Relaxed structures: amorphous La38Ti33Hf29 oxide

A learned potential made each cell by melting and quenching, and DFT then relaxed it at 0 K.

A cell of the glass, with its volume free (Hf10La14O65Ti12), relaxed in r2SCAN+rVV10:
101
Lattice="11.1389 0 0 0 11.1389 0 0 0 11.1389" pbc="T T T"
O 4.245 7.299 0.038
O 6.909 6.106 0.671
O 1.684 1.212 0.764
O 0.261 3.215 0.95
O 0.884 7.638 0.87
Hf 2.877 8.59 0.906
Hf 10.9 9.398 0.867
O 4.491 1.474 1.023
O 7.116 10.734 0.958
Hf 2.413 3.195 1.13
O 4.311 4.067 1.169
O 4.348 9.925 1.236
O 9.22 4.934 1.256
La 6.371 8.481 1.315
Ti 5.708 2.901 1.367
O 2 5.146 1.438
O 8.898 2.018 1.615
O 1.51 9.948 1.861
Ti 9.9 3.358 2.114
Ti 7.762 5.474 2.333
Ti 1.101 6.425 2.3
O 9.619 9.136 2.296
Ti 5.022 0.139 2.453
O 6.303 4.363 2.714
Hf 1.66 0.579 2.785
La 8.374 0.047 2.869
O 6.141 1.707 2.944
O 2.485 7.641 2.886
O 2.497 2.523 3.02
O 5.23 7.395 3.048
La 4.073 5.479 3.106
O 10.626 6.471 3.132
O 7.877 7.136 3.09
O 10.819 0.446 3.205
O 6.139 10.09 3.352
O 3.61 0.204 3.533
O 8.718 4.337 3.601
O 10.908 2.97 3.657
O 1.727 5.605 4.073
Hf 9.562 8.012 4.064
La 6.925 3.251 4.718
O 8.745 1.57 4.792
O 8.336 9.421 4.78
Ti 10.652 1.43 4.875
Hf 2.048 7.493 4.938
La 6.078 8.346 4.924
O 0.274 8.721 4.862
O 1.463 0.637 4.959
O 4.567 4.137 5.077
La 10.764 4.8 5.071
La 3.359 2.07 5.373
O 9.151 6.592 5.489
O 3.895 6.808 5.6
O 2.652 9.201 5.84
Ti 1 10.179 5.917
O 10.381 11.033 6.071
O 0.081 2.617 6.25
O 5.925 1.647 6.433
O 0.911 6.584 6.404
La 8.055 0.013 6.463
O 6.496 5.06 6.585
O 5.926 9.974 6.685
Hf 4.458 5.334 6.832
O 3.183 3.618 7.19
O 9.219 4.244 7.189
Hf 8.236 6.058 7.198
O 7.657 8.003 7.296
O 3.427 0.605 7.414
Ti 5.139 0.326 7.609
O 0.956 9.886 7.675
O 8.636 1.698 7.999
Hf 10.363 2.759 8.121
Ti 0.693 6.206 8.158
O 5.16 7.222 8.192
O 2.718 5.972 8.269
O 9.903 6.601 8.333
La 2.989 8.574 8.287
La 6.741 3.254 8.536
Ti 6.479 8.905 8.503
La 10.094 9.029 8.464
O 0.713 4.358 8.688
O 7.859 10.194 8.744
Ti 2.666 4.149 8.819
O 4.779 4.662 8.955
O 4.896 9.918 8.98
O 5.653 1.259 9.134
O 7.407 5.495 9.127
O 0.932 7.651 9.107
O 0.646 1.563 9.165
Hf 5.595 6.287 9.995
O 9.709 2.698 10.117
O 6.833 7.993 10.064
O 2.818 3.02 10.225
La 3.433 0.534 10.253
O 2.362 9.579 10.404
La 7.94 0.831 10.461
La 9.051 6.26 10.583
O 9.765 8.473 10.618
Ti 11.128 1.703 10.82
O 6.705 2.944 11.035
O 10.312 0.027 11.112

A cell of the glass, with its volume free (Hf11La14O67Ti12), relaxed in r2SCAN+rVV10:
104
Lattice="11.2985 0 0 0 11.2985 0 0 0 11.2985" pbc="T T T"
La 3.105 0.251 0.085
O 10.162 11.068 0.134
Hf 0.117 9.496 0.172
O 2.614 2.456 0.439
O 0.282 3.654 0.372
Hf 9.597 4.143 0.366
O 1.567 7.945 0.593
Hf 5.545 9.23 0.746
La 5.324 5.542 0.915
O 6.694 7.6 1.021
O 5.174 3.148 1.15
O 7.733 4.091 1.187
O 1.392 10.571 1.384
O 9.429 6.044 1.61
O 10.246 8.633 1.556
O 4.118 8.216 1.766
O 7.592 1.161 1.896
O 3.203 4.776 1.933
Ti 3.583 2.989 1.988
La 0.103 1.375 2.111
La 8.602 10.42 2.075
O 10.038 3.528 2.417
O 6.194 10.061 2.435
O 3.854 1.053 2.613
La 0.975 4.818 2.619
Ti 9.861 7.312 2.818
Hf 8.371 4.611 3.024
La 2.059 8.844 2.975
O 1.88 2.627 3.103
O 6.494 5.572 3.217
O 10.344 11.189 3.238
O 0.372 7.049 3.327
O 8.352 8.303 3.435
La 6.08 1.053 3.608
La 5.844 7.942 3.683
O 4.679 3.168 3.954
O 1.637 0.014 4.172
O 9.56 5.846 4.217
Ti 2.827 1.317 4.276
O 7.395 3.4 4.277
O 3.779 8.95 4.476
Ti 5.625 4.53 4.603
O 4.356 5.983 4.632
O 1.11 4.768 4.925
O 8.554 10.556 5.111
O 10.73 2.167 5.184
O 4.214 0.432 5.318
O 10.308 8.35 5.296
Ti 8.565 8.717 5.33
O 6.215 9.76 5.39
Hf 11.22 6.355 5.472
O 1.708 7.399 5.594
La 10.916 11.066 5.559
O 2.638 2.544 5.747
O 7.219 7.322 5.658
Ti 3.36 6.781 5.949
Ti 4.315 9.932 5.919
O 6.613 1.414 6.11
La 8.598 2.907 6.185
Hf 0.748 3.067 6.266
O 5.93 4.338 6.462
O 10.554 4.601 6.485
O 4.622 7.899 6.68
Hf 7.387 11.035 6.859
O 2.826 9.964 6.956
Ti 6.454 8.131 7.121
O 9.147 0.791 7.172
O 1.014 1.089 7.15
O 3.197 5.511 7.242
La 4.55 2.264 7.26
O 8.132 9.096 7.253
O 10.902 6.857 7.589
O 5.614 10.01 7.69
O 0.124 9.952 7.777
O 8.502 4.359 8.071
Hf 1.947 11.071 8.297
O 11.28 3.094 8.437
Hf 6.639 4.806 8.443
O 6.761 6.905 8.374
Hf 10.472 5.008 8.481
Ti 0.292 8.33 8.549
O 5.919 3.045 8.941
O 1.979 7.465 8.881
O 3.834 0.436 8.95
O 7.121 0.403 8.964
Ti 2.737 5.545 9.004
O 3.099 3.703 9.16
La 10.072 0.91 9.285
O 1.016 5.13 9.496
Ti 5.725 10.672 9.463
O 1.172 1.086 9.917
O 10.438 8.413 9.936
O 1.552 9.707 9.919
Hf 1.443 3.09 10.123
O 9.63 5.535 10.221
O 6.732 9.32 10.278
O 6.676 5.345 10.367
O 3.684 6.366 10.4
La 8.093 7.346 10.445
Ti 2.752 8.042 10.528
O 4.079 9.306 10.525
O 9.123 2.564 10.562
La 6.826 2.155 11.161
O 5.457 0.056 11.263

A cell of the glass, with its volume free (Hf11La14O67Ti12), relaxed in r2SCAN+rVV10:
104
Lattice="11.2775 0 0 0 11.2775 0 0 0 11.2775" pbc="T T T"
O 6.318 5.382 0.063
O 5.562 0.508 0.193
Hf 9.574 2.478 0.334
La 11.158 7.107 0.32
O 10.517 9.462 0.327
O 3.115 10.638 0.312
O 4.07 7.522 0.395
La 7.533 10.715 0.394
Ti 7.973 5.184 0.736
Ti 2.847 8.802 0.723
O 11.009 3.978 0.751
O 8.835 6.764 0.828
O 10.282 0.733 1.16
O 2.311 3.177 1.399
La 3.842 5.231 1.355
O 5.347 3.118 1.468
La 3.819 1.229 1.679
O 6.383 8.847 1.705
O 8.375 3.538 1.803
O 1.467 8.217 1.756
Ti 10.524 10.375 1.904
Hf 0.664 3.842 2.468
O 6.951 5.674 2.509
O 8.863 10.055 2.532
O 7.185 1.26 2.584
Ti 6.789 2.965 2.611
O 3.49 9.335 2.627
O 1.726 5.503 2.848
O 0.7 10.629 3.009
La 8.435 7.674 3.143
O 10.431 5.211 3.245
Ti 5.454 8.996 3.201
O 10.731 8.016 3.371
Ti 1.881 9.204 3.493
O 11.043 2.53 3.632
O 5.173 10.915 3.628
O 4.476 4.42 3.674
O 2.895 1.222 3.809
O 5.028 7.196 3.856
Ti 6.083 5.584 4.077
Hf 0.463 6.508 4.115
O 6.892 3.72 4.283
O 6.918 9.051 4.312
La 7.821 11.227 4.423
O 2.062 7.671 4.518
La 9.288 3.867 4.826
Ti 3.972 0.255 4.874
O 2.296 10.245 5.033
La 0.718 0.925 5.06
O 7.506 6.249 5.084
O 5.114 1.809 5.225
Ti 4.238 3.606 5.294
O 9.939 10.904 5.435
O 2.504 3.778 5.549
O 0.04 5.61 5.923
O 8.191 2.037 5.958
O 5.091 5.227 6.074
La 3.814 7.32 6.065
O 4.423 9.855 6.168
O 11.183 2.815 6.441
O 2.906 0.9 6.535
O 10.114 8.115 6.569
O 7.034 11.02 6.658
Hf 6.433 1.689 6.902
Ti 1.023 4.237 6.927
Ti 10.183 9.914 6.942
O 8.832 4.842 6.996
Hf 7.112 5.997 7.151
O 6.083 7.799 7.296
O 2.027 8.27 7.347
Hf 2.603 10.171 7.271
O 0.573 10.592 7.299
O 4.7 3.007 7.41
O 2.329 5.638 7.545
Hf 10.138 6.451 7.708
Hf 5.867 9.762 7.655
O 5.113 0.549 8.182
Ti 3.387 1.73 8.172
La 9.476 2.783 8.202
O 2.261 3.186 8.193
O 7.245 2.535 8.437
O 11.206 4.605 8.398
Hf 4.055 4.793 8.364
O 8.33 6.892 8.468
O 6.064 5.146 8.617
O 9.579 10.502 8.555
O 4.025 9.461 8.672
O 4.026 6.794 8.839
O 2.429 0.14 8.938
Hf 2.038 7.224 9.099
O 11.215 7.229 9.173
O 6.277 9.766 9.736
La 0.157 10.855 9.843
O 3.818 1.801 10.044
O 10.864 1.992 10.032
La 5.917 7.305 10.042
Hf 4.362 11.019 10.017
O 3.927 4.373 10.27
La 6.12 2.982 10.363
La 1.482 3.597 10.39
O 1.755 8.726 10.429
O 8.636 4.119 10.606
O 1.728 5.895 10.73
O 8.059 1.493 10.845

A cell of the glass, with its volume free (Hf10La14O65Ti12), relaxed in r2SCAN+rVV10:
101
Lattice="11.0885 0 0 0 11.0885 0 0 0 11.0885" pbc="T T T"
La 9.042 9.286 0.064
O 6.541 8.011 0.152
O 0.152 5.304 0.508
Ti 8.961 2.259 0.629
O 8.705 0.472 0.742
O 6.355 4.871 0.705
La 1.078 1.015 0.818
Hf 5.306 6.65 0.843
O 8.835 7.128 1.075
Hf 5.95 2.862 1.227
Ti 3.235 3.97 1.167
La 1.744 7.735 1.236
O 3.336 5.761 1.251
Ti 4.729 10.359 1.283
O 10.486 2.583 1.437
O 0.171 9.798 1.366
O 4.111 8.384 1.465
O 3.196 0.099 1.62
O 5.54 1.044 1.996
O 7.827 2.717 2.098
O 2.058 2.969 2.156
O 4.578 3.641 2.585
O 9.076 5.035 2.795
O 8.879 9.393 2.766
O 5.793 9.791 2.803
La 0.206 4.376 2.925
O 5.717 6.757 2.938
O 0.924 6.53 3.025
Ti 10.564 10.057 3.051
La 7.522 0.343 3.168
La 8.067 7.148 3.33
O 9.886 0.635 3.383
La 3.461 1.656 3.562
Hf 4.53 8.351 3.586
O 2.601 9.1 3.563
O 1.208 0.441 3.67
Ti 8.2 3.788 3.815
O 7.039 2.368 4.564
O 9.676 3.166 4.632
O 0.084 9.186 4.554
O 7.406 5.112 4.814
O 3.749 6.941 4.845
O 1.382 2.798 4.875
La 5.002 5.006 4.947
Ti 1.869 10.184 4.924
Hf 10.885 1.475 5.002
La 1.372 7.021 5.265
O 5.261 8.935 5.404
O 3.406 0.254 5.455
O 4.541 2.615 5.599
O 8.436 7.766 5.645
O 8.964 0.676 5.778
O 0.25 5.018 5.965
O 0.552 0.047 6.23
O 2.966 4.764 6.182
O 2.476 9.001 6.151
Hf 7.689 2.001 6.443
Ti 1.51 3.773 6.48
Ti 4.139 8.169 6.6
Ti 4.19 1.32 6.739
La 9.525 9.583 6.666
La 9.22 5.936 6.811
O 10.796 7.683 7.038
O 6.167 0.886 7.071
O 10.952 2.403 7.167
O 5.144 6.522 7.206
O 8.178 3.792 7.392
O 2.611 7.049 7.416
O 2.533 2.035 7.459
O 2.293 10.461 8.098
Hf 0.816 0.741 8.246
O 4.49 9.192 8.196
O 4.544 3.772 8.439
Hf 3.584 5.65 8.358
O 8.247 1.563 8.489
O 2.014 4.163 8.461
Hf 9.717 3.003 8.723
La 1.139 8.373 8.721
O 10.709 10.282 8.677
O 4.501 1.14 8.789
O 10.594 4.922 8.951
La 6.366 7.997 8.98
O 8.088 6.25 9.147
O 7.622 9.972 9.089
Hf 6.561 0.593 9.198
Ti 3.206 2.679 9.288
La 6.586 4.348 9.439
Ti 3.497 10.48 9.428
O 10.792 1.763 9.827
O 2.275 1.052 9.896
O 4.905 6.202 9.889
O 2.145 6.354 9.892
Ti 1.065 4.922 10.022
O 10.513 7.635 10.224
O 8.845 3.796 10.489
O 2.582 9.397 10.51
O 6.784 2.098 10.608
O 5.259 10.598 10.605
Hf 9.469 5.985 10.731
O 2.043 3.499 10.755
O 4.345 3.032 11.034

A cell of the glass, with its volume free (Hf11La14O67Ti12), relaxed in r2SCAN+rVV10:
104
Lattice="11.2363 0 0 0 11.2363 0 0 0 11.2363" pbc="T T T"
O 10.034 0.953 0.367
O 5.909 8.625 0.383
La 5.824 11.192 0.362
O 3.494 0.563 0.518
O 7.943 4.221 0.508
O 2.026 9.314 0.491
Ti 0.491 2.004 0.603
O 7.568 1.721 0.78
Ti 0.251 9.471 0.806
O 3.84 4.472 0.866
O 8.127 7.182 1.022
Ti 3.588 2.519 1.088
La 9.853 5.615 1.061
La 2.111 6.744 1.15
O 10.421 3.305 1.206
O 11.09 7.754 1.251
Hf 6.233 7.025 1.659
Ti 7.013 3.309 1.875
O 5.323 2.503 1.986
O 6.788 10.458 2.241
O 0.649 1.47 2.291
La 8.827 0.361 2.371
O 6.348 5.08 2.432
O 4.142 7.038 2.439
O 10.919 10.151 2.376
O 2.812 2.73 2.631
O 8.093 3.043 3.283
O 1.451 5.394 3.324
O 9.725 5.648 3.297
O 1.828 8.493 3.326
La 4.116 4.549 3.38
O 6.676 7.61 3.546
La 10.839 3.223 3.708
La 10.427 8.014 3.838
Ti 3.453 8.037 3.869
Hf 6.463 9.592 4.046
La 1.392 11.094 4.036
O 8.607 9.525 4.119
O 4.385 9.567 4.107
O 9.86 1.063 4.325
La 7.651 5.369 4.571
O 7.108 0.204 4.754
O 5.584 4.132 5.137
Ti 1.521 5.659 5.09
O 3.333 6.646 5.102
O 0.939 1.821 5.309
O 2.771 4.181 5.499
O 10.845 9.968 5.456
Hf 9.019 10.961 5.515
O 3.873 1.052 5.624
O 0.599 7.182 5.591
O 0.015 4.676 5.743
O 9.111 7.128 5.848
La 6.154 1.986 5.917
O 6.237 9.117 6.079
O 2.116 10.114 6.138
Hf 2.561 2.383 6.268
O 8.37 4.158 6.601
O 6.617 6.188 6.676
O 8.408 1.196 6.831
La 4.388 5.381 7.04
Hf 7.534 7.933 6.98
Hf 10.611 6.314 7.085
La 4.172 10.203 7.196
Hf 0.539 9.74 7.254
O 8.657 9.735 7.388
O 4.294 2.859 7.55
La 10.17 2.683 7.56
O 5.902 0.461 7.852
O 1.775 5.913 7.91
O 3.905 7.74 7.982
O 11.043 0.16 8.1
O 1.739 2.802 8.102
Ti 7.698 4.991 8.117
O 0.13 7.924 8.09
O 10.765 4.807 8.404
O 8.718 6.596 8.394
Hf 7.7 11.223 8.372
Ti 2.181 7.559 8.663
O 6.548 8.182 8.785
O 1.986 9.507 8.793
O 5.973 4.856 8.865
O 3.132 0.654 8.961
Ti 3.485 2.41 9.105
O 8.437 3.707 9.171
O 9.001 1.196 9.347
O 3.337 4.521 9.423
Hf 1.149 4.328 9.493
Ti 10.576 0.176 9.915
O 10.959 2.739 9.97
Hf 4.944 7.938 9.969
O 4.351 9.875 9.985
O 7.552 10.433 10.202
O 2.962 7.25 10.268
La 8.359 8.309 10.314
O 4.85 2.648 10.44
Ti 2.738 10.685 10.444
Ti 4.819 4.559 10.455
O 10.335 9.68 10.5
O 0.968 0.275 10.804
Hf 8.98 2.689 10.85
O 2.074 2.762 10.992
O 0.729 5.463 11.048
O 5.456 6.243 11.052

A cell of the glass, with its volume free (Hf10La14O65Ti12), relaxed in r2SCAN+rVV10:
101
Lattice="11.159 0 0 0 11.159 0 0 0 11.159" pbc="T T T"
La 2.422 0.513 0.02
O 5.73 2.306 0.408
O 8.967 9.838 0.37
Ti 10.138 0.242 0.587
O 4.12 8.261 0.712
La 8.169 5.709 0.808
O 3.376 5.415 0.925
O 9.927 7.505 0.959
O 6.298 10.691 1.026
O 8.46 3.169 1.076
O 0.679 4.352 1.366
O 7.046 7.71 1.425
O 0.505 10.905 1.45
O 1.404 7.024 1.689
Hf 6.766 2.778 2.113
O 6.258 4.64 2.141
O 3.622 0.268 2.153
La 5.06 6.779 2.249
Ti 2.13 5.298 2.3
O 9.438 0.398 2.378
Ti 10.875 6.853 2.495
La 8.549 9.098 2.452
Ti 5.29 10.769 2.536
O 9.255 5.756 2.939
O 0.861 1.908 3.085
Ti 0.035 0.369 3.299
O 5.738 1.307 3.302
La 10.276 3.602 3.258
O 2.901 3.866 3.296
O 10.513 8.218 3.579
O 4.614 9.156 3.562
O 0.577 5.628 3.701
O 3.197 6.34 3.663
O 6.931 10.127 3.735
O 7.936 2.929 3.786
La 3.07 1.677 4.108
O 1.337 10.542 4.128
O 6.331 6.803 4.397
La 2.554 8.412 4.74
Ti 3.372 4.856 4.93
O 10.285 0.806 4.997
Hf 6.102 8.702 4.991
La 7.686 0.853 5.051
La 7.211 4.719 5.138
O 4.927 4.026 5.249
O 9.993 3.717 5.569
La 10.145 7.021 5.705
O 2.231 3.87 5.897
O 8.058 8.428 5.922
O 1.473 1.472 5.966
O 0.298 8.848 6.036
Ti 0.795 10.6 6.069
O 4.495 8.344 6.179
O 6.91 2.673 6.387
O 3.163 6.173 6.382
O 2.516 10.177 6.362
O 6.233 10.28 6.353
O 4.171 1.593 6.476
Hf 10.768 2.277 6.651
O 8.545 11.015 7.041
Ti 5.333 2.896 7.208
O 0.47 6.11 7.333
O 11.151 0.263 7.547
Ti 2.492 2.038 7.492
O 5.857 5.126 7.53
Ti 7.594 9.475 7.457
O 8.985 5.799 7.561
Hf 2.09 4.945 7.729
Hf 4.601 6.975 7.684
La 4.32 10.496 7.829
O 0.942 3.129 7.968
O 3.602 3.48 8.146
O 6.532 7.73 8.099
O 9.516 2.186 8.307
Hf 9.597 0.088 8.733
O 2.539 0.79 8.705
Hf 7.322 5.904 8.723
O 5.707 2.038 8.813
O 9.024 9.221 8.779
O 3.47 5.871 8.975
Hf 10.536 6.005 9.031
O 3.981 8.407 8.953
O 6.619 10.365 8.982
O 1.193 5.117 9.704
O 7.448 4.143 9.754
O 0.183 7.714 9.768
O 8.793 6.94 9.903
Hf 8.908 2.886 10.175
O 10.863 10.449 10.184
La 4.671 4.119 10.345
O 10.081 4.507 10.345
O 4.428 10.967 10.296
Hf 6.183 0.73 10.353
O 8.385 0.905 10.361
O 6.023 6.192 10.382
Ti 9.833 8.585 10.419
La 5.941 8.628 10.58
La 2.473 7.298 10.654
O 2.403 2.831 10.892
Ti 0.787 3.627 10.872
O 10.808 2.002 11.018
